Relaxed structures: In0.3125Al0.6875As0.1875Sb0.8125/GaSb on InAs(001)

Each layer is strained to the substrate's lattice, and an alloy is one quasirandom cell.

Bulk In0.3125Al0.6875As0.1875Sb0.8125, strained in its (001) plane (11 Al, 3 As, 5 In and 13 Sb atoms), relaxed in r2SCAN+rVV10:
32
Lattice="8.6069 0 0 0 8.6069 0 0 0 12.5533" pbc="T T T"
In 4.316 8.474 0.659
In 0 8.583 0.746
In 4.376 4.41 0.782
Al 8.502 4.358 0.875
As 6.521 4.421 2.341
Sb 2.08 4.323 2.405
Sb 6.436 8.499 2.421
Sb 2.18 8.6 2.483
In 6.46 2.262 3.881
Al 6.471 6.332 3.888
Al 2.156 2.192 3.999
Al 2.145 6.425 4.016
Sb 4.359 6.401 5.495
Sb 8.556 6.413 5.512
Sb 0.045 2.184 5.619
Sb 4.265 2.196 5.596
Al 4.332 8.574 7.04
Al 8.582 8.558 7.066
Al 4.418 4.33 7.155
Al 8.49 4.346 7.174
Sb 2.163 4.418 8.547
As 6.441 4.336 8.626
Sb 2.159 8.486 8.582
Sb 6.451 8.594 8.649
Al 6.464 2.279 10.046
Al 6.376 6.349 10.139
In 2.116 2.178 10.157
Al 2.251 6.414 10.246
As 4.335 6.398 11.579
Sb 4.413 2.179 11.684
Sb 8.594 6.338 11.666
Sb 8.471 2.289 11.776

A superlattice of the two layers (15 Al, 4 As, 24 Ga, 9 In and 44 Sb atoms), relaxed in r2SCAN:
96
Lattice="8.6069 0 0 0 8.6069 0 0 0 37.2273" pbc="T T T"
In 0.051 8.605 0.771
In 4.251 8.6 0.78
In 4.37 4.321 0.862
Al 8.522 4.328 0.862
Sb 2.06 4.301 2.45
As 6.551 4.382 2.351
Sb 6.459 8.528 2.421
Sb 2.147 0.012 2.597
In 6.493 2.254 3.928
Al 6.476 6.332 3.862
Al 2.129 2.208 4.078
Al 2.143 6.407 4.052
Sb 4.376 6.396 5.492
Sb 8.542 6.407 5.52
Sb 4.276 2.198 5.613
Sb 0.04 2.186 5.694
Al 4.337 8.569 7.039
Al 8.579 8.541 7.087
Al 4.426 4.333 7.159
Al 8.484 4.361 7.201
Sb 2.169 4.425 8.548
As 6.436 4.341 8.633
Sb 2.165 8.481 8.582
Sb 6.446 8.59 8.654
Al 6.462 2.282 10.036
Al 6.373 6.347 10.132
In 2.114 2.178 10.15
Al 2.257 6.416 10.241
Sb 8.591 6.334 11.642
As 4.341 6.393 11.561
Sb 4.417 2.182 11.671
Sb 8.464 2.292 11.762
In 4.34 8.468 13.179
In 4.378 4.415 13.317
In 8.582 8.577 13.268
Al 8.497 4.364 13.407
Sb 2.077 4.329 14.924
As 6.521 4.441 14.877
Sb 6.433 8.484 14.974
Sb 2.183 8.593 14.951
In 6.451 2.273 16.391
Al 2.166 2.166 16.46
Al 6.475 6.324 16.461
Al 2.142 6.45 16.503
Sb 4.319 6.411 18.017
Sb 8.6 6.432 18.046
Sb 0.069 2.164 18.063
Sb 4.243 2.186 18.078
Ga 4.314 8.588 19.535
Ga 0.021 4.303 19.598
Ga 4.285 4.315 19.613
Ga 8.599 8.598 19.561
Sb 6.451 0.001 21.088
Sb 2.149 4.31 21.142
Sb 6.46 4.297 21.102
Sb 2.159 8.59 21.077
Ga 2.155 2.131 22.622
Ga 6.454 2.146 22.627
Ga 2.151 6.467 22.643
Ga 6.458 6.455 22.62
Sb 0.002 2.145 24.151
Sb 4.304 2.147 24.152
Sb 4.31 6.457 24.153
Sb 8.602 6.459 24.158
Ga 8.604 0.001 25.683
Ga 0 4.301 25.68
Ga 4.304 4.303 25.676
Ga 4.306 8.606 25.678
Sb 6.452 -0.001 27.203
Sb 2.155 4.303 27.206
Sb 6.451 4.302 27.21
Sb 2.154 8.605 27.2
Ga 2.157 2.147 28.728
Ga 6.448 2.144 28.73
Ga 2.155 6.459 28.731
Ga 6.449 6.461 28.734
Sb 8.606 2.146 30.242
Sb 0 6.461 30.249
Sb 4.302 2.139 30.266
Sb 4.301 6.471 30.27
Ga 0.005 0.004 31.779
Ga 4.296 0.004 31.829
Ga 4.307 4.303 31.768
Ga 8.6 4.3 31.756
Sb 6.478 0.003 33.324
Sb 2.144 4.297 33.267
Sb 6.459 4.305 33.29
Sb 2.125 0.012 33.352
Ga 6.477 2.167 34.835
Ga 2.127 6.417 34.818
Ga 6.476 6.445 34.833
Ga 2.126 2.198 34.857
Sb 4.31 2.18 36.323
Sb 4.292 6.436 36.298
Sb 8.594 2.267 36.411
Sb 0.006 6.358 36.382
